Relaxed surfaces of FeAlPt2 (I4/mmm)

Miller indices refer to the conventional cell with roughly a = 3.9 Å, c = 7.1 Å. A slab's termination, or an adsorbate's site, needn't be the most stable one. Unless it was free, the lattice is the bulk crystal's, which may come from another functional.

A (112) slab (4 Al, 4 Fe and 8 Pt atoms, net moment 14.1 μB), relaxed in RPBE:
16
Lattice="4.6395 0 0 0 5.6338 0 0 0 20.9348" pbc="T T F"
Fe 0.467 0 7.041
Al 0.476 2.817 7.074
Pt 2.814 1.403 7.173
Pt 2.814 4.231 7.173
Al 2.971 0 9.344
Pt 0.642 1.407 9.329
Pt 0.642 4.227 9.329
Fe 2.958 2.817 9.379
Fe 1.19 0 11.556
Pt 3.506 1.41 11.606
Al 1.177 2.817 11.591
Pt 3.506 4.224 11.606
Pt 1.334 1.414 13.762
Pt 1.334 4.22 13.762
Al 3.672 0 13.861
Fe 3.681 2.817 13.893

A (112) slab with C added as an adsorbate (8 Al, 1 C, 8 Fe and 16 Pt atoms, net moment 26.2 μB), relaxed in RPBE with the first 16 atoms held:
33
Lattice="4.6395 5.6338 0 -4.6395 5.6338 0 0 0 20.9348" pbc="T T F"
Al 0.476 2.817 5.824
Fe -4.172 5.634 5.791
Fe 0.467 5.634 5.791
Al 0.476 8.451 5.824
Pt -1.826 4.231 5.923
Pt 2.814 4.231 5.923
Pt -1.826 7.036 5.923
Pt 2.814 7.036 5.923
Pt 0.642 1.407 8.079
Fe -1.682 2.817 8.129
Pt 0.642 4.227 8.079
Al -1.669 5.634 8.094
Al 2.971 5.634 8.094
Pt 0.642 7.041 8.079
Fe -1.682 8.451 8.129
Pt 0.642 9.861 8.079
Pt 3.457 4.23 10.339
Fe -3.476 5.644 10.34
Fe 1.163 5.624 10.34
Pt -1.183 7.038 10.339
Pt -1.136 1.42 10.357
Al 1.164 2.817 10.373
Pt -1.135 4.214 10.357
Al 1.155 8.451 10.351
Pt -3.326 4.227 12.533
Pt 1.314 7.041 12.533
Al -0.961 5.619 12.587
Al 3.678 5.649 12.587
Fe -0.901 8.451 12.617
Fe -1.058 2.817 12.677
Pt 1.413 4.218 12.69
Pt -3.227 7.05 12.69
C 0.373 2.818 13.683

A (112) slab with C added as an adsorbate (8 Al, 1 C, 8 Fe and 16 Pt atoms, net moment 27 μB), relaxed in RPBE with the first 16 atoms held:
33
Lattice="4.6395 5.6338 0 -4.6395 5.6338 0 0 0 20.9348" pbc="T T F"
Al 0.476 2.817 5.824
Fe -4.172 5.634 5.791
Fe 0.467 5.634 5.791
Al 0.476 8.451 5.824
Pt -1.826 4.231 5.923
Pt 2.814 4.231 5.923
Pt -1.826 7.036 5.923
Pt 2.814 7.036 5.923
Pt 0.642 1.407 8.079
Fe -1.682 2.817 8.129
Pt 0.642 4.227 8.079
Al -1.669 5.634 8.094
Al 2.971 5.634 8.094
Pt 0.642 7.041 8.079
Fe -1.682 8.451 8.129
Pt 0.642 9.861 8.079
Pt -1.126 1.42 10.341
Al 1.164 2.856 10.332
Fe -3.45 5.642 10.292
Fe 1.174 5.626 10.33
Al 1.177 8.438 10.316
Pt -1.143 4.236 10.369
Pt 3.485 4.232 10.353
Pt -1.137 7.048 10.384
Pt -3.346 4.221 12.47
Pt -3.314 7.062 12.48
Pt 1.401 7.09 12.491
Pt 1.576 4.249 12.585
Al 3.744 5.703 12.594
Fe -0.915 2.918 12.734
Al -1.083 5.707 12.705
Fe -0.893 8.425 12.668
C -0.078 4.199 13.641

A (112) slab with O added as an adsorbate (8 Al, 8 Fe, 1 O and 16 Pt atoms, net moment 27.7 μB), relaxed in RPBE with the first 16 atoms held:
33
Lattice="4.6395 5.6338 0 -4.6395 5.6338 0 0 0 20.9348" pbc="T T F"
Al 0.476 2.817 5.824
Fe -4.172 5.634 5.791
Fe 0.467 5.634 5.791
Al 0.476 8.451 5.824
Pt -1.826 4.231 5.923
Pt 2.814 4.231 5.923
Pt -1.826 7.036 5.923
Pt 2.814 7.036 5.923
Pt 0.642 1.407 8.079
Fe -1.682 2.817 8.129
Pt 0.642 4.227 8.079
Al -1.669 5.634 8.094
Al 2.971 5.634 8.094
Pt 0.642 7.041 8.079
Fe -1.682 8.451 8.129
Pt 0.642 9.861 8.079
Al 1.187 2.826 10.332
Fe -3.419 5.634 10.283
Fe 1.195 5.634 10.311
Al 1.197 8.458 10.302
Pt -1.087 1.431 10.373
Pt -1.102 4.243 10.399
Pt -1.098 7.045 10.364
Pt -1.147 9.864 10.355
Pt -3.269 4.215 12.458
Pt 1.68 4.24 12.521
Pt -3.166 7.038 12.48
Pt 1.479 7.075 12.466
Al 3.848 5.675 12.601
Fe -0.833 2.837 12.724
Al -0.878 5.681 12.707
Fe -0.799 8.401 12.653
O -0.211 4.331 13.717

A (112) slab with O added as an adsorbate (8 Al, 8 Fe, 1 O and 16 Pt atoms, net moment 28 μB), relaxed in RPBE with the first 16 atoms held:
33
Lattice="4.6395 5.6338 0 -4.6395 5.6338 0 0 0 20.9348" pbc="T T F"
Al 0.476 2.817 5.824
Fe -4.172 5.634 5.791
Fe 0.467 5.634 5.791
Al 0.476 8.451 5.824
Pt -1.826 4.231 5.923
Pt 2.814 4.231 5.923
Pt -1.826 7.036 5.923
Pt 2.814 7.036 5.923
Pt 0.642 1.407 8.079
Fe -1.682 2.817 8.129
Pt 0.642 4.227 8.079
Al -1.669 5.634 8.094
Al 2.971 5.634 8.094
Pt 0.642 7.041 8.079
Fe -1.682 8.451 8.129
Pt 0.642 9.861 8.079
Al 1.156 2.811 10.3
Fe -3.461 5.62 10.314
Fe 1.167 5.627 10.295
Pt -1.177 1.43 10.371
Pt -1.161 4.239 10.388
Pt -1.166 7.033 10.366
Al 1.166 8.469 10.355
Pt -1.115 9.858 10.364
Pt 1.103 1.435 12.471
Pt 1.232 4.213 12.457
Pt 1.121 7.04 12.503
Al 3.407 5.677 12.603
Fe -1.221 8.397 12.65
Pt 0.911 9.873 12.575
Fe -1.173 2.854 12.741
Al -1.125 5.671 12.716
O -1.796 4.341 13.741

A (112) slab (8 Al, 8 Fe and 16 Pt atoms, net moment 27.8 μB), relaxed in RPBE with the first 16 atoms held:
32
Lattice="4.6395 5.6338 0 -4.6395 5.6338 0 0 0 20.9348" pbc="T T F"
Al 0.476 2.817 5.824
Fe -4.172 5.634 5.791
Fe 0.467 5.634 5.791
Al 0.476 8.451 5.824
Pt -1.826 4.231 5.923
Pt 2.814 4.231 5.923
Pt -1.826 7.036 5.923
Pt 2.814 7.036 5.923
Pt 0.642 1.407 8.079
Fe -1.682 2.817 8.129
Pt 0.642 4.227 8.079
Al -1.669 5.634 8.094
Al 2.971 5.634 8.094
Pt 0.642 7.041 8.079
Fe -1.682 8.451 8.129
Pt 0.642 9.861 8.079
Al 1.182 2.817 10.341
Fe -3.444 5.634 10.306
Fe 1.195 5.634 10.305
Al 1.182 8.452 10.341
Pt -1.129 1.41 10.363
Pt -1.128 4.225 10.363
Pt -1.128 7.044 10.363
Pt -1.129 9.859 10.362
Pt -3.294 4.22 12.514
Pt 1.346 4.219 12.513
Pt -3.294 7.049 12.515
Pt 1.346 7.049 12.514
Fe -0.946 2.818 12.649
Al -0.954 5.635 12.618
Al 3.686 5.634 12.618
Fe -0.946 8.451 12.648
